Relaxed structures: P63/mmc CuS(0001) on Fm-3m Cu(111)

4 cells of CuS(0001) on 9 of Cu(111), with [2-1-10] along [10-1]; the film is strained by +0.8% and +0.8% in the plane and −0.3% along its normal. The learned potential PET-MAD placed the film on the substrate, for up to three pairs of terminations. DFT then relaxed up to 6 Å on each side of the interface, with the rest of the substrate held and the rest of the film rigid, and the same atoms of each slab alone.

The interface (78 Cu and 24 S atoms), relaxed in r2SCAN+rVV10:
102
Lattice="7.5718 0 0 -3.7859 6.5574 0 0 0 40.32" pbc="T T F"
Cu 1.262 0.724 7.306
Cu 3.786 0.724 7.306
Cu 6.31 0.724 7.306
Cu 0.001 2.909 7.306
Cu 2.524 2.909 7.306
Cu 5.048 2.909 7.306
Cu -1.261 5.095 7.306
Cu 1.262 5.095 7.306
Cu 3.786 5.095 7.306
Cu 0 1.452 9.333
Cu 2.524 1.452 9.333
Cu 5.048 1.452 9.333
Cu -1.262 3.638 9.333
Cu 1.262 3.638 9.333
Cu 3.786 3.638 9.333
Cu -2.524 5.824 9.333
Cu 0 5.824 9.333
Cu 2.524 5.824 9.333
Cu 0.005 0.002 11.366
Cu 2.529 0.002 11.366
Cu 5.053 0.002 11.366
Cu -1.257 2.188 11.366
Cu 1.267 2.188 11.366
Cu 3.791 2.188 11.366
Cu -2.519 4.374 11.366
Cu 0.005 4.374 11.366
Cu 2.529 4.374 11.366
Cu 1.27 0.738 13.419
Cu 3.787 0.735 13.414
Cu 6.322 0.735 13.413
Cu 0.014 2.913 13.415
Cu 2.525 2.913 13.418
Cu 5.054 2.916 13.41
Cu -1.254 5.105 13.41
Cu 1.269 5.097 13.413
Cu 3.791 5.104 13.41
Cu -1.244 3.644 15.445
Cu 3.774 3.644 15.449
Cu 0.007 1.468 15.498
Cu 2.523 1.467 15.503
Cu 5.05 1.462 15.455
Cu 1.264 3.646 15.499
Cu 0.009 5.84 15.457
Cu 2.52 5.841 15.455
Cu -2.521 5.851 15.451
Cu -2.524 4.383 17.397
Cu 5.048 0.021 17.496
Cu -1.277 2.211 17.491
Cu 3.797 2.211 17.501
Cu -0.014 4.394 17.495
Cu 2.536 4.396 17.5
Cu -1.262 6.548 17.503
Cu 3.785 6.547 17.5
Cu 1.259 2.203 17.583
Cu 3.201 1.077 19.677
Cu 6.853 1.072 19.658
S 5.032 2.286 19.677
Cu 1.253 4.21 19.665
S -0.585 5.441 19.69
S 3.095 5.438 19.709
S 1.244 2.047 19.887
Cu -2.529 4.48 19.868
Cu 5.002 2.377 22.02
Cu -0.681 5.667 22.022
Cu 3.117 5.668 22.033
Cu 1.216 2.417 22.12
S 1.222 0.199 22.712
S 5.006 0.19 22.694
S -0.686 3.479 22.707
S 3.124 3.479 22.708
S 1.221 0.171 24.812
S 5.007 0.171 24.812
S -0.671 3.45 24.812
S 3.114 3.45 24.812
Cu -0.672 1.264 25.496
Cu 3.114 1.264 25.496
Cu -2.565 4.543 25.496
Cu 1.221 4.543 25.496
S -0.672 1.264 27.817
S 3.114 1.264 27.817
Cu 1.221 2.357 27.817
Cu 5.007 2.357 27.817
S -2.565 4.543 27.817
S 1.221 4.543 27.817
Cu -0.672 5.636 27.817
Cu 3.114 5.636 27.817
Cu -0.696 1.265 30.123
Cu 3.09 1.265 30.123
Cu -2.589 4.544 30.123
Cu 1.197 4.544 30.123
S 1.198 0.173 30.797
S 4.984 0.173 30.797
S -0.695 3.451 30.797
S 3.091 3.451 30.797
S 1.197 0.157 32.983
S 4.983 0.157 32.983
S -0.696 3.436 32.983
S 3.09 3.436 32.983
Cu 1.196 2.344 33.16
Cu 4.982 2.344 33.16
Cu -0.697 5.623 33.16
Cu 3.089 5.623 33.16

The strained slab of P63/mmc CuS(0001) alone (24 Cu and 24 S atoms), relaxed in r2SCAN+rVV10:
48
Lattice="7.5718 0 0 -3.7859 6.5574 0 0 0 26.88" pbc="T T F"
Cu -0.683 1.268 6.726
Cu 3.103 1.268 6.727
S 1.212 2.36 6.691
S 4.997 2.361 6.691
Cu -2.577 4.547 6.726
Cu 1.21 4.547 6.729
S -0.682 5.639 6.692
S 3.104 5.639 6.691
Cu 1.217 2.359 8.964
Cu 5.002 2.358 8.963
Cu -0.676 5.637 8.964
Cu 3.11 5.637 8.964
S 1.217 0.173 9.723
S 5.003 0.173 9.723
S -0.676 3.451 9.723
S 3.111 3.451 9.723
S 1.215 0.176 11.818
S 5.001 0.176 11.818
S -0.678 3.454 11.818
S 3.108 3.454 11.818
Cu -0.678 1.269 12.502
Cu 3.108 1.269 12.502
Cu -2.571 4.547 12.502
Cu 1.215 4.547 12.502
S -0.678 1.269 14.822
S 3.108 1.269 14.822
Cu 1.215 2.361 14.822
Cu 5.001 2.361 14.822
S -2.571 4.547 14.822
S 1.215 4.547 14.822
Cu -0.678 5.64 14.822
Cu 3.108 5.64 14.822
Cu -0.702 1.269 17.128
Cu 3.084 1.269 17.128
Cu -2.595 4.548 17.128
Cu 1.191 4.548 17.128
S 1.192 0.177 17.803
S 4.978 0.177 17.803
S -0.701 3.456 17.803
S 3.085 3.456 17.803
S 1.191 0.161 19.989
S 4.977 0.161 19.989
S -0.702 3.44 19.989
S 3.084 3.44 19.989
Cu 1.19 2.348 20.166
Cu 4.976 2.348 20.166
Cu -0.703 5.627 20.166
Cu 3.083 5.627 20.166

The interface (78 Cu and 24 S atoms), relaxed in r2SCAN+rVV10:
102
Lattice="7.5718 0 0 -3.7859 6.5574 0 0 0 40.32" pbc="T T F"
Cu 1.262 0.724 7.1
Cu 3.786 0.724 7.1
Cu 6.31 0.724 7.1
Cu 0.001 2.909 7.1
Cu 2.524 2.909 7.1
Cu 5.048 2.909 7.1
Cu -1.261 5.095 7.1
Cu 1.262 5.095 7.1
Cu 3.786 5.095 7.1
Cu 0 1.452 9.127
Cu 2.524 1.452 9.127
Cu 5.048 1.452 9.127
Cu -1.262 3.638 9.127
Cu 1.262 3.638 9.127
Cu 3.786 3.638 9.127
Cu -2.524 5.824 9.127
Cu 0 5.824 9.127
Cu 2.524 5.824 9.127
Cu 0.005 0.002 11.16
Cu 2.529 0.002 11.16
Cu 5.053 0.002 11.16
Cu -1.257 2.188 11.16
Cu 1.267 2.188 11.16
Cu 3.791 2.188 11.16
Cu -2.519 4.374 11.16
Cu 0.005 4.374 11.16
Cu 2.529 4.374 11.16
Cu 1.279 0.723 13.195
Cu 3.795 0.722 13.211
Cu 6.31 0.721 13.195
Cu 0.01 2.922 13.191
Cu 2.538 2.915 13.218
Cu 5.053 2.915 13.217
Cu -1.248 5.105 13.211
Cu 1.268 5.104 13.212
Cu 3.795 5.096 13.225
Cu 0.002 1.456 15.172
Cu -1.262 3.665 15.245
Cu 1.269 3.664 15.244
Cu 2.546 1.448 15.256
Cu 5.033 1.449 15.258
Cu 3.79 3.644 15.315
Cu -2.503 5.822 15.268
Cu 0.004 5.836 15.303
Cu 2.512 5.822 15.268
Cu 0.001 0.031 17.198
Cu -1.241 2.183 17.166
Cu 1.241 2.181 17.162
Cu 0.001 4.357 17.31
Cu 2.512 0.017 17.365
Cu 5.061 0.016 17.369
Cu 3.785 2.183 17.396
Cu -2.516 4.373 17.399
Cu 2.516 4.372 17.395
Cu 1.948 2.449 19.41
Cu 5.599 2.447 19.409
Cu 3.773 5.635 19.39
Cu -0.012 5.712 19.397
S 1.863 0.242 20.023
S 5.685 0.242 20.022
S -0.012 3.495 20.003
S 3.775 3.518 20.127
S 1.886 0.23 22.195
S 5.676 0.231 22.195
S -0.005 3.505 22.175
S 3.781 3.51 22.271
Cu -0.005 1.325 22.848
Cu 3.781 1.304 22.855
Cu -1.877 4.609 22.856
Cu 1.868 4.61 22.856
S -0.04 1.331 25.195
S 3.746 1.331 25.195
Cu 1.853 2.424 25.195
Cu 5.639 2.424 25.195
S -1.933 4.61 25.195
S 1.853 4.61 25.195
Cu -0.04 5.703 25.195
Cu 3.746 5.703 25.195
Cu -0.04 1.331 27.515
Cu 3.746 1.331 27.515
Cu -1.932 4.61 27.515
Cu 1.853 4.61 27.515
S 1.853 0.238 28.198
S 5.639 0.238 28.198
S -0.04 3.517 28.198
S 3.746 3.517 28.198
S 1.858 0.238 30.298
S 5.643 0.238 30.298
S -0.035 3.517 30.298
S 3.751 3.517 30.298
Cu 1.858 2.426 31.026
Cu 5.644 2.426 31.026
Cu -0.035 5.705 31.026
Cu 3.751 5.705 31.026
Cu -0.038 1.324 33.306
Cu 3.748 1.324 33.306
S 1.855 2.417 33.3
S 5.641 2.417 33.3
Cu -1.931 4.603 33.306
Cu 1.855 4.603 33.306
S -0.038 5.695 33.3
S 3.748 5.695 33.3

The strained slab of P63/mmc CuS(0001) alone (24 Cu and 24 S atoms), relaxed in r2SCAN+rVV10:
48
Lattice="7.5718 0 0 -3.7859 6.5574 0 0 0 26.88" pbc="T T F"
Cu 1.833 2.438 6.696
Cu 5.618 2.438 6.696
Cu -0.062 5.716 6.696
Cu 3.725 5.716 6.696
S 1.831 0.253 6.885
S 5.617 0.252 6.884
S -0.061 3.531 6.883
S 3.725 3.531 6.884
S 1.83 0.26 9.056
S 5.616 0.26 9.056
S -0.062 3.539 9.055
S 3.724 3.539 9.056
Cu -0.068 1.358 9.77
Cu 3.719 1.357 9.77
Cu -1.958 4.635 9.77
Cu 1.828 4.635 9.77
S -0.026 1.31 12.057
S 3.76 1.31 12.057
Cu 1.867 2.403 12.057
Cu 5.653 2.403 12.057
S -1.919 4.589 12.057
S 1.867 4.589 12.057
Cu -0.026 5.682 12.057
Cu 3.76 5.682 12.057
Cu -0.026 1.31 14.377
Cu 3.76 1.31 14.377
Cu -1.919 4.589 14.377
Cu 1.867 4.589 14.377
S 1.867 0.217 15.061
S 5.653 0.217 15.061
S -0.026 3.496 15.061
S 3.76 3.496 15.061
S 1.871 0.217 17.16
S 5.657 0.217 17.16
S -0.022 3.496 17.16
S 3.764 3.496 17.16
Cu 1.871 2.405 17.888
Cu 5.657 2.405 17.888
Cu -0.022 5.684 17.888
Cu 3.764 5.684 17.888
Cu -0.025 1.303 20.168
Cu 3.761 1.303 20.168
S 1.869 2.396 20.162
S 5.655 2.396 20.162
Cu -1.918 4.582 20.168
Cu 1.868 4.582 20.168
S -0.024 5.674 20.162
S 3.762 5.674 20.162
